Relaxed structures: Ibam SiSe2(100) on Fd-3m Si(111)

2 cells of SiSe2(100) on 9 of Si(111), with [011] along [10-1]; the film is strained by +3.5% and −1.5% in the plane and −1.9% along its normal. The learned potential PET-MAD placed the film on the substrate, for up to three pairs of terminations. DFT then relaxed up to 6 Å on each side of the interface, with the rest of the substrate held and the rest of the film rigid, and the same atoms of each slab alone.

The interface (9 H, 48 Se and 168 Si atoms), relaxed in r2SCAN+rVV10:
225
Lattice="11.5209 0 0 -5.7604 9.9774 0 0 0 57.6" pbc="T T F"
H 0.012 0.006 6.967
H 3.852 0.006 6.967
H 7.692 0.006 6.967
H -1.909 3.332 6.967
H 1.932 3.332 6.967
H 5.772 3.332 6.967
H -3.829 6.657 6.967
H 0.012 6.657 6.967
H 3.852 6.657 6.967
Si 0.009 0.004 8.461
Si 3.849 0.004 8.461
Si 7.689 0.004 8.461
Si -1.911 3.33 8.461
Si 1.929 3.33 8.461
Si 5.769 3.33 8.461
Si -3.832 6.656 8.461
Si 0.009 6.656 8.461
Si 3.849 6.656 8.461
Si 1.928 1.111 9.217
Si 5.768 1.111 9.217
Si 9.608 1.111 9.217
Si 0.008 4.437 9.217
Si 3.848 4.437 9.217
Si 7.688 4.437 9.217
Si -1.912 7.763 9.217
Si 1.928 7.763 9.217
Si 5.768 7.763 9.217
Si 1.929 1.112 11.566
Si 5.77 1.112 11.566
Si 9.61 1.112 11.566
Si 0.009 4.438 11.566
Si 3.85 4.438 11.566
Si 7.69 4.438 11.566
Si -1.911 7.764 11.566
Si 1.929 7.764 11.566
Si 5.77 7.764 11.566
Si 0.01 2.22 12.345
Si 3.85 2.22 12.345
Si 7.69 2.22 12.345
Si -1.91 5.546 12.345
Si 1.93 5.546 12.345
Si 5.77 5.546 12.345
Si -3.831 8.872 12.345
Si 0.01 8.872 12.345
Si 3.85 8.872 12.345
Si 0 2.217 14.692
Si 3.84 2.217 14.692
Si 7.681 2.217 14.692
Si -1.92 5.543 14.692
Si 1.92 5.543 14.692
Si 5.76 5.543 14.692
Si -3.84 8.869 14.692
Si 0 8.869 14.692
Si 3.84 8.869 14.692
Si 0 0 15.476
Si 3.84 0 15.476
Si 7.681 0 15.476
Si -1.92 3.326 15.476
Si 1.92 3.326 15.476
Si 5.76 3.326 15.476
Si -3.84 6.652 15.476
Si 0 6.652 15.476
Si 3.84 6.652 15.476
Si 0 0 17.828
Si 3.84 0 17.828
Si 7.681 0 17.828
Si -1.92 3.326 17.828
Si 1.92 3.326 17.828
Si 5.76 3.326 17.828
Si -3.84 6.652 17.828
Si 0 6.652 17.828
Si 3.84 6.652 17.828
Si 1.92 1.109 18.612
Si 5.76 1.109 18.612
Si 9.601 1.109 18.612
Si 0 4.434 18.612
Si 3.84 4.434 18.612
Si 7.681 4.434 18.612
Si -1.92 7.76 18.612
Si 1.92 7.76 18.612
Si 5.76 7.76 18.612
Si 1.92 1.109 20.963
Si 5.76 1.109 20.963
Si 9.601 1.109 20.963
Si 0 4.434 20.963
Si 3.84 4.434 20.963
Si 7.681 4.434 20.963
Si -1.92 7.76 20.963
Si 1.92 7.76 20.963
Si 5.76 7.76 20.963
Si 0 2.217 21.747
Si 3.84 2.217 21.747
Si 7.681 2.217 21.747
Si -1.92 5.543 21.747
Si 1.92 5.543 21.747
Si 5.76 5.543 21.747
Si -3.84 8.869 21.747
Si 0 8.869 21.747
Si 3.84 8.869 21.747
Si 0 2.217 24.099
Si 3.84 2.217 24.099
Si 7.681 2.217 24.099
Si -1.92 5.543 24.099
Si 1.92 5.543 24.099
Si 5.76 5.543 24.099
Si -3.84 8.869 24.099
Si 0 8.869 24.099
Si 3.84 8.869 24.099
Si 0 0 24.883
Si 3.84 0 24.883
Si 7.681 0 24.883
Si -1.92 3.326 24.883
Si 1.92 3.326 24.883
Si 5.76 3.326 24.883
Si -3.84 6.652 24.883
Si 0 6.652 24.883
Si 3.84 6.652 24.883
Si 7.674 0.012 27.248
Si 11.505 0.017 27.236
Si 1.88 3.308 27.217
Si 5.815 3.292 27.216
Si 3.813 6.689 27.203
Si -1.886 9.967 27.244
Si -1.908 3.363 27.279
Si -3.827 6.64 27.255
Si -0.012 6.646 27.263
Si 3.848 4.422 27.746
Si 1.937 1.085 27.997
Si 9.597 1.141 28.034
Si 1.896 7.766 28.037
Si 5.757 7.764 27.966
Si 5.763 1.11 28.095
Si 0.03 4.447 28.141
Si 7.678 4.443 28.107
Si -1.93 7.761 28.079
Si 3.852 4.416 30.01
Si 5.695 7.722 30.311
Si 1.949 1.082 30.374
Si 9.47 1.212 30.391
Si 1.813 7.818 30.391
Si 5.905 1.028 30.467
Si 7.699 4.296 30.505
Si -1.783 7.777 30.469
Si 0.094 4.498 30.597
Si 3.927 2.244 30.889
Si 0.008 2.178 31.043
Si 5.688 5.47 31.011
Si -3.853 8.793 31.004
Si 3.789 8.919 30.973
Si -1.938 5.549 31.13
Si 2.181 5.601 31.154
Si 0.011 8.885 31.547
Si 7.664 2.19 31.576
Si 4.073 5.321 32.736
Se 3.984 2.985 33.216
Se 3.458 9.033 33.281
Se -4.094 8.525 33.445
Se 0.036 2.101 33.502
Si 5.169 8.008 34.28
Si 1.927 3.24 34.45
Si 1.021 0.381 34.759
Se 4.96 5.871 34.848
Se 1.401 5.202 35.023
Se 2.477 1.557 35.965
Se 5.435 9.249 36.173
Se 6.336 2.261 36.307
Se -1.647 3.547 36.318
Se -2.286 7.244 36.319
Se 1.249 8.55 36.311
Si 6.672 0.416 37.599
Si 8.103 2.908 37.586
Si -1.96 5.393 37.606
Si -0.514 7.894 37.588
Se 8.443 1.066 38.881
Se 7.788 4.747 38.886
Se -0.198 6.054 38.881
Se -0.852 9.736 38.886
Se 0.581 2.259 39.259
Se 4.123 3.56 39.256
Se 3.461 7.248 39.259
Se -4.518 8.549 39.256
Si 2.353 2.908 40.532
Si 5.233 7.897 40.532
Si 0.911 0.415 40.551
Si 3.792 5.403 40.551
Se 2.682 1.066 41.826
Se 2.028 4.747 41.831
Se 5.562 6.054 41.826
Se 4.908 9.736 41.831
Se 6.341 2.259 42.204
Se -1.637 3.56 42.201
Se -2.3 7.248 42.204
Se 1.243 8.549 42.201
Si 6.672 0.415 43.496
Si 8.113 2.908 43.477
Si -1.969 5.403 43.496
Si -0.527 7.897 43.477
Se 8.443 1.066 44.772
Se 7.788 4.747 44.776
Se -0.198 6.054 44.772
Se -0.852 9.736 44.776
Se 0.581 2.259 45.149
Se 4.123 3.56 45.146
Se 3.461 7.248 45.149
Se -4.518 8.549 45.146
Si 0.912 0.414 46.434
Si 2.352 2.907 46.419
Si 3.792 5.403 46.434
Si 5.232 7.896 46.419
Se 2.684 1.06 47.706
Se 2.027 4.753 47.711
Se 5.564 6.048 47.706
Se 4.907 9.742 47.711
Se 6.313 2.272 48.147
Se -2.327 7.261 48.147
Se -1.624 3.528 48.151
Se 1.256 8.517 48.151
Si 6.662 0.407 49.403
Si 8.103 2.901 49.404
Si -1.978 5.396 49.403
Si -0.538 7.89 49.404
Se 8.441 1.041 50.668
Se 7.768 4.756 50.673
Se -0.199 6.03 50.668
Se -0.873 9.745 50.673

The strained slab of Ibam SiSe2(100) alone (48 Se and 24 Si atoms), relaxed in r2SCAN+rVV10:
72
Lattice="11.5209 0 0 -5.7604 9.9774 0 0 0 30.72" pbc="T T F"
Se 0.501 2.256 6.719
Se 4.056 3.527 6.711
Se 3.397 7.247 6.704
Se -4.568 8.519 6.723
Si 0.845 0.401 7.986
Si 2.277 2.899 7.981
Si 3.724 5.389 7.972
Si 5.169 7.881 7.98
Se 2.639 1.035 9.237
Se 1.927 4.774 9.224
Se 5.522 6.008 9.223
Se 4.812 9.745 9.236
Se 6.286 2.256 9.662
Se -1.699 3.552 9.661
Se -2.356 7.245 9.66
Se 1.18 8.539 9.661
Si 8.053 2.905 10.937
Si -0.589 7.893 10.937
Si 6.614 0.409 10.951
Si -2.027 5.399 10.951
Se 8.383 1.063 12.223
Se 7.729 4.744 12.228
Se -0.258 6.051 12.223
Se -0.912 9.733 12.228
Se 0.521 2.256 12.601
Se 4.064 3.557 12.598
Se 3.401 7.245 12.601
Se -4.577 8.546 12.598
Si 0.852 0.412 13.893
Si 2.293 2.905 13.874
Si 3.732 5.4 13.893
Si 5.174 7.894 13.874
Se 2.623 1.063 15.169
Se 1.968 4.744 15.174
Se 5.503 6.051 15.169
Se 4.849 9.733 15.174
Se 6.282 2.256 15.546
Se -1.697 3.557 15.543
Se -2.359 7.245 15.546
Se 1.183 8.546 15.543
Si 6.612 0.412 16.838
Si 8.054 2.905 16.82
Si -2.028 5.4 16.838
Si -0.587 7.894 16.82
Se 8.383 1.063 18.114
Se 7.729 4.744 18.119
Se -0.258 6.051 18.114
Se -0.912 9.733 18.119
Se 0.521 2.256 18.491
Se 4.064 3.557 18.488
Se 3.401 7.245 18.491
Se -4.577 8.546 18.488
Si 0.853 0.411 19.776
Si 2.293 2.904 19.761
Si 3.733 5.4 19.776
Si 5.173 7.893 19.761
Se 2.624 1.057 21.048
Se 5.504 6.045 21.048
Se 1.967 4.75 21.054
Se 4.848 9.739 21.054
Se 6.254 2.269 21.49
Se -1.684 3.525 21.493
Se -2.387 7.258 21.49
Se 1.197 8.514 21.493
Si 6.603 0.404 22.745
Si 8.044 2.898 22.746
Si -2.038 5.393 22.745
Si -0.597 7.887 22.746
Se 8.382 1.038 24.01
Se 7.708 4.753 24.016
Se -0.259 6.027 24.01
Se -0.932 9.742 24.016
